Relaxed structures from a DFT study of the Σ35 (513)[11-2] symmetric tilt grain boundary in fcc Rh

They can include metastable forms and reference structures, such as a clean host or a free molecule. Learned potentials proposed many of the starting structures, and made any amorphous part.

One form of the boundary (Rh36), relaxed in r2SCAN:
{"group": "P2_1/c", "cell": {"a": 4.655, "b": 23.75, "c": 4.655, "beta": 99.59}, "sites": [["Rh", "4e", 0.0056, 0.6507, 0.0849], ["Rh", "4e", 0.0751, 0.2098, 0.9215], ["Rh", "4e", 0.0986, 0.596, 0.5996], ["Rh", "4e", 0.1845, 0.5412, 0.1137], ["Rh", "4e", 0.2683, 0.0133, 0.1274], ["Rh", "4e", 0.3563, 0.0662, 0.6427], ["Rh", "4e", 0.3797, 0.724, 0.3167], ["Rh", "4e", 0.4391, 0.1204, 0.1571], ["Rh", "4e", 0.4771, 0.6721, 0.8272]]}

One form of the boundary (Rh36), relaxed in r2SCAN:
{"group": "P2_1/c", "cell": {"a": 4.655, "b": 23.75, "c": 4.655, "beta": 99.59}, "sites": [["Rh", "4e", 0.0056, 0.1507, 0.0849], ["Rh", "4e", 0.0751, 0.7098, 0.9215], ["Rh", "4e", 0.0986, 0.096, 0.5996], ["Rh", "4e", 0.1845, 0.0412, 0.1137], ["Rh", "4e", 0.2683, 0.5133, 0.1274], ["Rh", "4e", 0.3563, 0.5662, 0.6427], ["Rh", "4e", 0.3797, 0.224, 0.3167], ["Rh", "4e", 0.4391, 0.6204, 0.1571], ["Rh", "4e", 0.4771, 0.1721, 0.8272]]}

One form of the boundary (Rh38), relaxed in r2SCAN:
{"group": "P2_1/c", "cell": {"a": 4.655, "b": 25.037, "c": 4.655, "beta": 99.59}, "sites": [["Rh", "2a", 0, 0, 0], ["Rh", "4e", 0.0857, 0.0512, 0.514], ["Rh", "4e", 0.108, 0.7254, 0.1879], ["Rh", "4e", 0.1718, 0.1036, 0.0284], ["Rh", "4e", 0.2063, 0.6762, 0.6988], ["Rh", "4e", 0.265, 0.1555, 0.5436], ["Rh", "4e", 0.2893, 0.6273, 0.2141], ["Rh", "4e", 0.3467, 0.2118, 0.0507], ["Rh", "4e", 0.3721, 0.576, 0.7281], ["Rh", "4e", 0.4587, 0.5259, 0.2432]]}

The cleaved cell (Rh38, net moment 2.7 μB), relaxed in r2SCAN with forces of up to 0.14 eV/Å left:
38
Lattice="4.6548 0 0 -0.7758 4.5897 0 0 0 38.0373" pbc="T T F"
Rh 2.491 2.035 7.151
Rh 0.181 3.176 7.709
Rh 2.525 4.38 8.231
Rh 0.944 0.941 8.902
Rh 3.292 2.129 9.557
Rh 0.981 3.321 10.208
Rh 3.308 4.502 10.839
Rh 1.757 1.088 11.495
Rh 4.071 2.274 12.095
Rh 1.738 3.448 12.761
Rh 0.172 0.034 13.393
Rh 2.517 1.223 14.044
Rh 0.186 2.401 14.668
Rh 2.52 3.583 15.358
Rh 0.948 0.172 15.941
Rh 3.335 1.359 16.649
Rh 0.941 2.538 17.169
Rh 3.324 3.682 18.068
Rh 1.783 0.29 18.404
Rh 1.395 2.585 19.633
Rh 3.712 1.388 19.969
Rh 1.329 0.243 20.868
Rh 2.947 3.654 21.388
Rh 0.56 2.467 22.096
Rh 2.908 1.288 22.68
Rh 0.574 0.106 23.37
Rh 2.129 3.518 23.994
Rh -0.216 2.329 24.644
Rh 2.126 1.153 25.277
Rh 3.683 4.569 25.943
Rh 1.369 3.383 26.543
Rh 3.696 2.207 27.199
Rh 1.369 1.026 27.829
Rh 2.904 4.424 28.48
Rh 0.556 3.236 29.135
Rh 2.913 2.085 29.806
Rh 0.568 0.881 30.328
Rh 2.103 4.33 30.886
